Relaxed crystal structures

CrF2 (P42/mnm), relaxed in HSE06:
{"group": "P4_2/mnm", "cell": {"a": 5.319, "c": 3.041}, "sites": [["Cr", "2a", 0, 0, 0], ["F", "4f", 0.3278, 0.3278, 0]]}

PdCrF5 (C2/c), relaxed in r2SCAN+U:
{"group": "C2/c", "cell": {"a": 8.241, "b": 7.315, "c": 7.467, "beta": 125.73}, "sites": [["Cr", "4a", 0, 0, 0], ["Pd", "4b", 0, 0.5, 0], ["F", "4e", 0, 0.0721, 0.25], ["F", "8f", 0.2826, 0.9623, 0.1814], ["F", "8f", 0.0447, 0.2442, 0.9536]]}

CrF2 (Pnma), relaxed in r2SCAN+U:
{"group": "Pbnm", "cell": {"a": 4.667, "b": 12.143, "c": 3.06}, "sites": [["Cr", "4c", 1.018, 0.8654, 0.25], ["F", "4c", 0.7741, 0.2049, 0.25], ["F", "4c", 0.1871, 0.0648, 0.25]]}

PdCr2F8 (P-1), relaxed in r2SCAN+U:
{"group": "P-1", "cell": {"a": 4.881, "b": 5.292, "c": 5.891, "alpha": 105.27, "beta": 82.32, "gamma": 90.33}, "sites": [["Cr", "1a", 0, 0, 0], ["Cr", "1e", 0.5, 0.5, 0], ["Pd", "1g", 0, 0.5, 0.5], ["F", "2i", 0.1993, 0.2784, 0.9063], ["F", "2i", 0.6727, 0.2213, 0.0869], ["F", "2i", 0.0888, 0.1337, 0.3131], ["F", "2i", 0.3225, 0.622, 0.3188]]}

CrF2 (P21/c), relaxed in r2SCAN+U:
{"group": "P2_1/c", "cell": {"a": 3.57, "b": 4.68, "c": 5.533, "beta": 122.05}, "sites": [["Cr", "2a", 0, 0, 0], ["F", "4e", 0.2473, 0.197, 0.795]]}

CrF2 (Pbcn), relaxed in r2SCAN+U:
{"group": "Pbcn", "cell": {"a": 4.794, "b": 5.52, "c": 5.798}, "sites": [["Cr", "4c", 0, 0.1885, 0.25], ["F", "8d", 0.2568, 0.432, 0.3843]]}

CrF2 (P21/c), relaxed in HSE06:
{"group": "P2_1/c", "cell": {"a": 3.595, "b": 4.729, "c": 5.537, "beta": 121.44}, "sites": [["Cr", "2a", 0, 0, 0], ["F", "4e", 0.2384, 0.2028, 0.7955]]}
